Relaxed structures: P21/m ZrTe3(001) on F-43m BAs(110)

2 cells of ZrTe3(001) on 3 of BAs(110), with [100] along [1-1-2]; the film is strained by +4.2% and −1.0% in the plane and −1.2% along its normal. The learned potential PET-MAD placed the film on the substrate, for up to three pairs of terminations. DFT then relaxed up to 6 Å on each side of the interface, with the rest of the substrate held and the rest of the film rigid, and the same atoms of each slab alone.

The interface (42 As, 42 B, 24 Te and 8 Zr atoms), relaxed in r2SCAN+rVV10:
116
Lattice="3.3803 4.7805 0 -6.7606 4.7805 0 0 0 56" pbc="T T F"
As -0.003 1.116 7.473
As -3.384 5.897 7.473
As -0.003 5.897 7.473
B -1.693 2.119 8
B -5.073 6.899 8
B -1.693 6.899 8
As -5.071 3.611 9.315
As -1.69 3.611 9.315
As 1.69 3.611 9.315
B -3.381 4.776 9.299
B -0.001 4.776 9.299
B -3.381 9.556 9.299
As 0.003 1.188 11.001
B -1.688 2.383 11.018
As -3.378 5.969 11.001
As 0.003 5.969 11.001
B -5.068 7.164 11.018
B -1.688 7.164 11.018
B 0 0 12.693
As -5.07 3.585 12.693
As -1.69 3.585 12.693
As 1.69 3.585 12.693
B -3.38 4.78 12.693
B 0 4.78 12.693
As 0 1.195 14.383
B -1.69 2.39 14.383
B 1.69 2.39 14.383
As -3.38 5.976 14.383
As 0 5.976 14.383
B -1.69 7.171 14.383
B 0 0 16.073
As -5.07 3.585 16.073
As -1.69 3.585 16.073
As 1.69 3.585 16.073
B -3.38 4.78 16.073
B 0 4.78 16.073
As 0 1.195 17.763
B -1.69 2.39 17.763
B 1.69 2.39 17.763
As -3.38 5.976 17.763
As 0 5.976 17.763
B -1.69 7.171 17.763
B 0 0 19.453
As -5.07 3.585 19.453
As -1.69 3.585 19.453
As 1.69 3.585 19.453
B -3.38 4.78 19.453
B 0 4.78 19.453
As 0 1.195 21.144
B -1.69 2.39 21.144
B 1.69 2.39 21.144
As -3.38 5.976 21.144
As 0 5.976 21.144
B -1.69 7.171 21.144
B 0 0 22.834
As -5.07 3.585 22.834
As -1.69 3.585 22.834
As 1.69 3.585 22.834
B -3.38 4.78 22.834
B 0 4.78 22.834
As 0 1.195 24.524
B -1.69 2.39 24.524
B 1.69 2.39 24.524
As -3.38 5.976 24.524
As 0 5.976 24.524
B -1.69 7.171 24.524
As -5.058 3.594 26.213
As -1.676 3.583 26.203
As 1.699 3.578 26.199
B -3.358 4.779 26.224
B 0.009 4.771 26.199
B -3.374 9.549 26.212
B -5.058 7.137 27.843
As 0.012 1.192 27.9
B -1.659 2.39 27.872
As -3.353 5.998 27.924
As 0.02 6.015 27.903
B -1.676 7.19 27.909
B 0.021 4.482 29.183
B -3.31 4.721 29.523
B -3.408 9.488 29.521
As 1.7 3.442 29.601
As -1.662 3.493 29.644
As -5.041 3.631 29.599
Te -0.605 0.779 31.692
Te -3.089 5.45 31.946
Te -1.127 7.732 32.439
Te 0.474 3.099 32.621
Zr -5.33 5.418 33.906
Zr -2.079 3.141 33.979
Te -0.262 5.481 35.027
Te -3.641 7.85 35.061
Te -0.319 1.853 36.041
Te -3.639 4.334 36.094
Zr 1.424 4.285 37.218
Zr -1.957 6.676 37.218
Te -1.075 4.333 38.837
Te -4.455 6.724 38.837
Te 0.516 6.589 38.926
Te -2.864 8.979 38.926
Te -0.246 1.894 42.19
Te -3.626 4.284 42.19
Te 1.326 4.158 42.289
Te -2.054 6.548 42.289
Zr -1.17 4.201 43.906
Zr -4.551 6.591 43.906
Te 0.523 6.595 45.054
Te -2.857 8.985 45.054
Te 0.514 2.996 46.059
Te -2.866 5.386 46.059
Zr 2.209 5.395 47.223
Zr -1.172 7.785 47.223
Te -0.294 5.435 48.829
Te -3.674 7.825 48.829
Te -2.084 2.914 48.914
Te -5.464 5.304 48.914

The strained slab of P21/m ZrTe3(001) alone (24 Te and 8 Zr atoms), relaxed in r2SCAN+rVV10:
32
Lattice="3.3803 4.7805 0 -6.7606 4.7805 0 0 0 30.24" pbc="T T F"
Te -0.812 0.765 6.743
Te -4.187 3.163 6.73
Te 0.784 3.032 6.814
Te -2.594 5.426 6.826
Zr -1.714 3.078 8.464
Zr -5.096 5.47 8.464
Te -0.021 5.474 9.623
Te -3.402 7.865 9.623
Te -0.027 1.88 10.617
Te -3.408 4.269 10.617
Zr 1.665 4.274 11.775
Zr -1.715 6.665 11.775
Te -0.833 4.322 13.394
Te -4.214 6.713 13.394
Te 0.758 6.577 13.484
Te -2.623 8.968 13.484
Te -0.004 1.883 16.748
Te -3.384 4.273 16.748
Te 1.567 4.147 16.846
Te -1.813 6.537 16.846
Zr -0.928 4.19 18.463
Zr -4.309 6.58 18.463
Te 0.765 6.583 19.611
Te -2.615 8.973 19.611
Te 0.756 2.985 20.616
Te -2.625 5.375 20.616
Zr 2.45 5.383 21.78
Zr -0.93 7.774 21.78
Te -0.052 5.423 23.386
Te -3.432 7.814 23.386
Te -1.842 2.903 23.471
Te -5.223 5.293 23.471
